Relaxed structures: P-62m TaN(10-11) on C2/m Ni3Sn4(100)

3 cells of TaN(10-11) on 4 of Ni3Sn4(100), with [1-10-1] along [021]; the film is strained by +3.8% and −2.9% in the plane and +0.1% along its normal. The learned potential PET-MAD placed the film on the substrate, for up to three pairs of terminations. DFT then relaxed up to 6 Å on each side of the interface, with the rest of the substrate held and the rest of the film rigid, and the same atoms of each slab alone.

The interface (45 N, 24 Ni, 32 Sn and 45 Ta atoms), relaxed in r2SCAN+rVV10:
146
Lattice="8.0812 5.2005 0 -8.0812 5.2005 0 0 0 38.4" pbc="T T F"
Sn -6.063 5.794 7.574
Sn -2.023 5.794 7.574
Sn 2.018 5.794 7.574
Sn 6.059 5.794 7.574
Sn -4.044 3.583 8.508
Sn -0.004 3.583 8.508
Sn 4.037 3.583 8.508
Sn -0.004 8.783 8.508
Ni -0.004 1.033 9.292
Ni -4.044 6.234 9.292
Ni -0.004 6.234 9.292
Ni 4.037 6.234 9.292
Ni -6.061 4.712 10.025
Ni -2.021 4.712 10.025
Ni 2.02 4.712 10.025
Ni 6.06 4.712 10.025
Sn -2.023 2.146 10.472
Sn 2.018 2.146 10.472
Sn -2.023 7.347 10.472
Sn 2.018 7.347 10.472
Sn -4.042 4.986 11.641
Sn -0.001 4.986 11.641
Sn 4.04 4.986 11.641
Sn -0.001 10.187 11.641
Ni -2.021 3.622 12.518
Ni 2.02 3.622 12.518
Ni -2.021 8.822 12.518
Ni 2.019 8.822 12.518
Sn -0.022 2.204 13.345
Sn -4.045 7.404 13.307
Sn 0.001 7.428 13.338
Sn 4.024 7.438 13.423
Sn -6.128 5.125 14.519
Sn -2.055 5.13 14.471
Sn 2.045 5.176 14.465
Sn 6.091 5.156 14.525
Ni 2.011 2.544 14.963
Ni -2.031 7.801 14.999
Ni -2.049 2.52 15.095
Ni 1.991 7.796 15.16
Ni 0.005 6.251 15.711
Ni -4.061 6.203 15.76
Ni -0.049 1.033 15.934
Ni 4.036 6.249 15.871
Sn 0.015 3.648 16.239
Sn 4 3.729 16.282
Sn -4.04 3.696 16.536
Sn -0.076 8.857 16.537
Sn 2.094 1.414 17.335
Sn -2.081 6.577 17.267
Sn 1.99 6.616 17.506
Sn -2.055 1.594 17.637
Ni -0.097 5.289 18.058
Ni 0.171 0.139 18.388
Ni 4.111 5.208 18.456
Ni -4.076 7.685 18.499
N 0.094 4.026 19.434
N 5.367 3.98 19.425
N -5.274 4.133 19.46
Ta 3.803 7.601 19.801
Ta 1.136 2.378 19.891
Ta -1.583 7.537 19.866
N 0.454 0.377 20.27
N -2.187 5.547 20.34
Ta 1.188 5.516 20.269
Ta 6.464 5.463 20.255
Ta -4.215 5.556 20.257
N 3.231 5.567 20.28
Ta -1.565 3.608 20.624
Ta 1.157 8.844 20.6
Ta 3.796 3.604 20.705
N -2.653 1.771 21.179
N 0.079 6.977 21.174
N 2.718 1.753 21.252
N 0.018 2.584 21.747
N 2.742 7.796 21.725
N -2.677 7.757 21.763
Ta 1.087 0.81 22.287
Ta -1.578 6.011 22.292
Ta 3.81 6.028 22.284
Ta -4.256 3.997 22.7
N -2.18 4.006 22.691
Ta 1.125 4.001 22.707
N 3.194 4.011 22.74
Ta -1.575 9.191 22.691
N 0.507 9.207 22.678
Ta -1.593 2.001 23.064
Ta -4.289 7.19 23.098
Ta 1.114 7.21 23.057
N -5.358 5.416 23.649
N 0.047 5.428 23.647
N 5.428 5.424 23.646
N 0.031 1.034 24.173
N -2.659 6.229 24.182
N 2.728 6.243 24.177
Ta -1.581 4.452 24.723
Ta 3.802 4.46 24.732
Ta 1.105 9.651 24.72
N -2.205 2.456 25.123
Ta 1.13 2.455 25.124
N 3.183 2.456 25.123
Ta -1.564 7.655 25.124
N 0.489 7.657 25.123
Ta 3.824 7.655 25.124
Ta -4.272 5.659 25.528
Ta 1.115 5.659 25.528
Ta 6.502 5.659 25.528
N -5.355 3.865 26.074
N 0.032 3.865 26.074
N 5.42 3.866 26.074
N -2.66 4.688 26.615
N 2.728 4.688 26.615
N 0.034 9.889 26.615
Ta -1.596 2.903 27.176
Ta 3.791 2.903 27.176
Ta 1.097 8.103 27.176
Ta 1.155 0.875 27.57
N -4.868 6.105 27.575
Ta -1.539 6.075 27.57
N 0.52 6.105 27.575
Ta 3.849 6.075 27.57
N 5.907 6.105 27.575
Ta -4.277 4.097 27.956
Ta 1.11 4.097 27.956
Ta -1.584 9.297 27.956
N 0.034 2.314 28.479
N -2.659 7.515 28.479
N 2.728 7.515 28.479
N -2.632 3.153 29.073
N 2.756 3.153 29.073
N 0.062 8.353 29.073
Ta -1.604 1.244 29.635
Ta -4.298 6.444 29.635
Ta 1.089 6.444 29.635
Ta -6.919 4.627 29.978
Ta -1.532 4.627 29.978
Ta 3.856 4.627 29.978
N -4.908 4.491 30.084
N 0.48 4.491 30.084
N 5.867 4.491 30.084
Ta 1.052 2.475 30.252
Ta -1.642 7.675 30.252
Ta 3.746 7.675 30.252
N 0.097 0.847 30.839
N -2.597 6.047 30.839
N 2.79 6.047 30.839

The strained slab of P-62m TaN(10-11) alone (45 N and 45 Ta atoms), relaxed in r2SCAN+rVV10:
90
Lattice="8.0812 5.2005 0 -8.0812 5.2005 0 0 0 25.6" pbc="T T F"
N -5.364 3.963 7.1
N 0.023 3.962 7.1
N 5.411 3.963 7.1
Ta 1.005 2.346 7.651
Ta -1.689 7.546 7.651
Ta 3.699 7.546 7.651
N 0.422 0.308 7.907
N -2.272 5.509 7.907
N 3.115 5.509 7.907
Ta -4.3 5.378 7.979
Ta 1.087 5.378 7.979
Ta 6.475 5.378 7.979
Ta -1.669 3.545 8.271
Ta 3.718 3.545 8.271
Ta 1.024 8.745 8.271
N -5.395 6.86 8.885
N -0.007 6.86 8.884
N 5.38 6.86 8.884
N -0.02 2.495 9.438
N -2.713 7.696 9.438
N 2.674 7.696 9.438
Ta 1.061 0.713 9.963
Ta -1.633 5.914 9.963
Ta 3.755 5.914 9.963
Ta -4.293 3.914 10.376
N -2.224 3.907 10.359
Ta 1.094 3.914 10.376
N 3.164 3.907 10.359
Ta -1.6 9.115 10.376
N 0.47 9.107 10.359
Ta -1.64 1.912 10.749
Ta -4.333 7.113 10.75
Ta 1.054 7.113 10.75
N -5.397 5.335 11.326
N -0.01 5.335 11.326
N 5.378 5.335 11.326
N -0.014 0.943 11.851
N -2.707 6.144 11.851
N 2.68 6.144 11.851
Ta -1.63 4.363 12.397
Ta 3.757 4.363 12.397
Ta 1.063 9.563 12.397
N -2.249 2.362 12.799
Ta 1.086 2.361 12.799
N 3.139 2.362 12.799
Ta -1.608 7.561 12.799
N 0.445 7.562 12.799
Ta 3.78 7.561 12.799
Ta -4.317 5.565 13.203
Ta 1.071 5.565 13.203
Ta 6.458 5.565 13.203
N -5.4 3.771 13.749
N -0.012 3.771 13.749
N 5.375 3.771 13.749
N -2.704 4.594 14.29
N 2.683 4.594 14.29
N -0.01 9.794 14.29
Ta -1.641 2.808 14.851
Ta 3.747 2.808 14.851
Ta 1.053 8.009 14.851
Ta 1.111 0.78 15.245
N -4.912 6.011 15.25
Ta -1.583 5.981 15.245
N 0.476 6.011 15.25
Ta 3.805 5.981 15.245
N 5.863 6.011 15.25
Ta -4.322 4.003 15.631
Ta 1.066 4.003 15.631
Ta -1.628 9.203 15.631
N -0.01 2.22 16.155
N -2.704 7.42 16.155
N 2.684 7.42 16.155
N -2.676 3.058 16.749
N 2.712 3.058 16.749
N 0.018 8.259 16.749
Ta -1.649 1.149 17.311
Ta -4.342 6.35 17.311
Ta 1.045 6.35 17.311
Ta -6.963 4.533 17.653
Ta -1.576 4.533 17.653
Ta 3.812 4.533 17.653
N -4.952 4.397 17.76
N 0.436 4.397 17.76
N 5.823 4.397 17.76
Ta 1.008 2.38 17.927
Ta -1.686 7.581 17.927
Ta 3.701 7.581 17.927
N 0.052 0.753 18.515
N -2.641 5.953 18.515
N 2.746 5.953 18.515

The interface (45 N, 24 Ni, 32 Sn and 45 Ta atoms), relaxed in r2SCAN+rVV10:
146
Lattice="8.0812 5.2005 0 -8.0812 5.2005 0 0 0 38.4" pbc="T T F"
Sn -2.022 3.26 7.469
Sn 2.019 3.26 7.469
Sn -2.022 8.461 7.469
Sn 2.019 8.461 7.469
Ni -0.002 2.052 8.386
Ni -4.043 7.253 8.386
Ni -0.002 7.253 8.386
Ni 4.039 7.253 8.386
Sn -6.061 5.788 9.05
Sn -2.02 5.788 9.05
Sn 2.02 5.788 9.05
Sn 6.061 5.788 9.05
Sn -4.042 3.597 10.266
Sn -0.001 3.597 10.266
Sn 4.04 3.597 10.266
Sn -0.001 8.798 10.266
Ni -0.002 0.982 10.81
Ni -4.042 6.183 10.81
Ni -0.002 6.183 10.81
Ni 4.039 6.183 10.81
Ni -6.062 4.711 11.579
Ni -2.021 4.711 11.579
Ni 2.02 4.711 11.579
Ni 6.06 4.711 11.579
Sn -2.023 2.104 12.094
Sn 2.017 2.104 12.094
Sn -2.023 7.305 12.094
Sn 2.017 7.305 12.094
Sn -4.042 4.971 13.267
Sn -0.02 4.971 13.273
Sn 4.009 5.021 13.261
Sn 0.016 10.216 13.261
Ni -2.031 8.847 14.009
Ni 2.001 3.634 14.133
Ni 2.02 8.813 14.114
Ni -2.055 3.606 14.188
Sn -4.087 7.402 14.8
Sn 0.052 7.351 14.831
Sn -0.019 2.252 14.941
Sn 3.995 7.405 14.958
Sn 5.979 5.194 15.983
Sn -6.096 5.11 16.152
Ni -2.005 7.615 16.21
Sn 2.053 5.055 16.348
Sn -2.088 5.126 16.376
Ni 2.089 2.48 16.544
Ni 1.938 7.59 16.599
Ni -2.094 2.608 16.701
Ni -0.112 0.93 17.214
Ni 4.163 6.092 17.618
Sn -0.235 8.788 17.603
Sn 4.376 3.428 17.729
Ni 0.047 6.032 17.71
Sn -4.242 3.422 17.909
Sn 0.085 3.273 17.992
Ni -4.506 6.049 17.989
N 4.889 6.046 19.442
N -5.806 6.043 19.495
N -0.505 6.101 19.517
Ta -2.11 2.529 19.877
Ta 3.229 2.527 20.013
Ta 0.563 7.736 19.996
Ta 6.003 4.593 20.292
N -2.676 4.544 20.393
Ta -4.721 4.644 20.397
Ta 0.615 4.649 20.371
N 2.637 4.566 20.395
N -0.035 9.758 20.442
Ta 0.573 1.298 20.665
Ta -2.123 6.495 20.696
Ta 3.276 6.494 20.661
N -0.479 3.141 21.273
N 4.902 3.155 21.276
N 2.225 8.352 21.267
N -3.2 2.327 21.793
N -0.521 7.54 21.848
N 2.159 2.331 21.861
Ta -2.117 4.092 22.352
Ta 3.252 4.112 22.368
Ta 0.574 9.308 22.376
Ta 5.971 6.111 22.747
N -0.034 0.904 22.758
Ta -4.795 6.122 22.795
N -2.712 6.105 22.771
Ta 0.588 6.122 22.789
N 2.67 6.114 22.764
Ta 0.558 2.901 23.149
Ta -2.133 8.11 23.146
Ta 3.269 8.106 23.138
N -5.88 4.689 23.729
N -0.496 4.687 23.726
N 4.892 4.692 23.717
N -3.197 3.873 24.248
N 2.188 3.878 24.254
N -0.507 9.078 24.257
Ta 0.571 0.455 24.798
Ta -2.119 5.654 24.793
Ta 3.269 5.659 24.796
Ta -2.099 2.456 25.197
N -0.046 2.455 25.197
Ta 3.289 2.456 25.197
N -2.74 7.656 25.197
Ta 0.595 7.657 25.197
N 2.648 7.655 25.197
Ta -4.808 4.452 25.601
Ta 0.58 4.452 25.601
Ta 5.967 4.452 25.601
N -5.891 6.246 26.148
N -0.503 6.246 26.148
N 4.884 6.246 26.148
N -3.195 5.423 26.688
N 2.192 5.423 26.688
N 7.58 5.423 26.688
Ta 0.562 2.008 27.249
Ta -2.132 7.209 27.249
Ta 3.256 7.209 27.249
N -5.403 4.006 27.648
Ta -2.074 4.036 27.643
N -0.016 4.006 27.648
Ta 3.314 4.036 27.643
N 5.372 4.006 27.648
Ta 0.62 9.237 27.643
Ta -4.813 6.014 28.029
Ta 0.575 6.015 28.029
Ta 5.962 6.014 28.029
N -3.195 2.597 28.553
N 2.193 2.597 28.553
N -0.501 7.797 28.553
N -0.473 1.758 29.147
N -3.167 6.959 29.147
N 2.221 6.959 29.147
Ta -4.833 3.667 29.709
Ta 0.554 3.667 29.709
Ta -2.139 8.868 29.709
Ta -7.455 5.485 30.051
Ta -2.067 5.485 30.051
Ta 3.32 5.485 30.051
N -5.443 5.62 30.158
N -0.056 5.62 30.158
N 5.332 5.62 30.158
Ta -2.177 2.436 30.325
Ta 3.21 2.436 30.325
Ta 0.517 7.637 30.325
N -3.132 4.064 30.913
N 2.255 4.064 30.913
N -0.439 9.265 30.913

The interface (45 N, 24 Ni, 32 Sn and 45 Ta atoms), relaxed in r2SCAN+rVV10:
146
Lattice="8.0812 5.2005 0 -8.0812 5.2005 0 0 0 38.4" pbc="T T F"
Sn -4.043 3.753 7.498
Sn -0.003 3.752 7.498
Sn 4.038 3.753 7.498
Sn -0.003 8.953 7.498
Ni 0 1.063 8.283
Ni -4.041 6.263 8.283
Ni 0 6.263 8.283
Ni 4.04 6.264 8.283
Ni -6.063 4.776 8.955
Ni -2.022 4.776 8.955
Ni 2.018 4.776 8.955
Ni 6.059 4.776 8.955
Sn -2.022 2.205 9.25
Sn 2.018 2.205 9.25
Sn -2.022 7.406 9.25
Sn 2.018 7.406 9.25
Sn -4.041 4.99 10.569
Sn 0 4.99 10.569
Sn 4.04 4.99 10.569
Sn 0 10.19 10.569
Ni -2.02 3.611 11.403
Ni 2.021 3.611 11.403
Ni -2.02 8.811 11.403
Ni 2.02 8.811 11.403
Sn 0 2.22 12.21
Sn -4.041 7.42 12.21
Sn 0 7.42 12.21
Sn 4.041 7.42 12.21
Sn -2.012 5.139 13.372
Sn 2.033 5.13 13.417
Sn -6.061 5.177 13.364
Sn 6.023 5.165 13.379
Ni -2.035 7.693 13.841
Ni -2.042 2.558 13.884
Ni 2.066 2.561 13.93
Ni 1.998 7.696 13.879
Ni -0.015 1.105 14.665
Ni -0.002 6.211 14.739
Ni -4.061 6.244 14.754
Ni 4.015 6.262 14.772
Sn -0.004 8.865 15.08
Sn -4.113 3.638 15.165
Sn 0.029 3.67 15.252
Sn 4.107 3.689 15.321
Sn -2.041 1.458 16.335
Sn -2.064 6.179 16.305
Sn 1.959 1.34 16.356
Sn 2.031 6.424 16.416
Ni 7.956 5.22 17.104
Ni -4.256 4.998 17.292
Ni 0.026 5.016 17.493
Sn -1.693 8.545 17.536
Ni 4.497 5.079 17.707
Sn 1.646 8.869 17.837
Sn 2.372 3.745 17.942
Sn -2.201 3.797 18.099
N -0.351 5.94 19.419
N 4.974 5.935 19.448
N -5.688 5.949 19.563
Ta 0.586 4.233 19.978
Ta -4.667 4.258 19.969
Ta 6.042 4.317 20.005
Ta 0.733 7.374 20.301
Ta -1.974 2.151 20.375
N 0.053 2.235 20.393
Ta 3.404 2.191 20.382
N -2.65 7.449 20.391
N 2.775 7.442 20.386
Ta -7.38 5.496 20.668
Ta -1.996 5.508 20.706
Ta 3.372 5.497 20.692
N -0.357 8.847 21.237
N -3.059 3.632 21.301
N 2.29 3.653 21.297
N -5.79 4.464 21.835
N -0.429 4.472 21.86
N 4.951 4.457 21.852
Ta 0.67 2.687 22.376
Ta -2.025 7.895 22.359
Ta 3.365 7.889 22.372
N 0.075 0.68 22.758
Ta -4.697 5.881 22.787
N -2.62 5.893 22.776
Ta 0.689 5.887 22.769
N 2.764 5.893 22.77
Ta 6.071 5.873 22.786
Ta 0.674 9.089 23.141
Ta -2.029 3.889 23.161
Ta 3.35 3.892 23.155
N -3.09 2.106 23.731
N 2.295 2.107 23.734
N -0.393 7.311 23.72
N -0.407 2.918 24.257
N -3.099 8.121 24.257
N 2.287 8.122 24.256
Ta 0.671 1.136 24.798
Ta -2.02 6.343 24.802
Ta 3.363 6.341 24.801
Ta -4.694 4.34 25.203
N -2.642 4.342 25.202
Ta 0.693 4.34 25.203
N 2.746 4.342 25.202
Ta 6.08 4.34 25.203
N 0.052 9.542 25.202
Ta -2.016 2.344 25.607
Ta 3.372 2.344 25.607
Ta 0.678 7.545 25.607
N -5.793 5.751 26.153
N -0.405 5.751 26.153
N 4.982 5.751 26.153
N -0.403 1.373 26.694
N -3.097 6.574 26.694
N 2.291 6.574 26.694
Ta -7.421 4.788 27.255
Ta -2.033 4.788 27.255
Ta 3.354 4.788 27.255
Ta 0.718 2.76 27.649
Ta -1.976 7.961 27.649
Ta 3.412 7.961 27.649
N -2.611 2.79 27.654
N 2.776 2.79 27.654
N 0.083 7.991 27.654
Ta -4.715 5.983 28.034
Ta 0.673 5.983 28.034
Ta 6.061 5.983 28.034
N -5.79 4.2 28.558
N -0.403 4.2 28.558
N 4.985 4.2 28.558
N -3.069 5.038 29.152
N 2.319 5.038 29.152
N 7.706 5.038 29.152
Ta -2.041 3.129 29.714
Ta 3.346 3.129 29.714
Ta 0.652 8.33 29.714
Ta 0.725 1.312 30.057
Ta -1.969 6.513 30.057
Ta 3.419 6.513 30.057
N -5.345 6.377 30.163
N 0.043 6.377 30.163
N 5.43 6.377 30.163
Ta -4.773 4.36 30.33
Ta 0.615 4.36 30.33
Ta 6.002 4.36 30.33
N -0.34 2.732 30.918
N -3.034 7.933 30.918
N 2.353 7.933 30.918
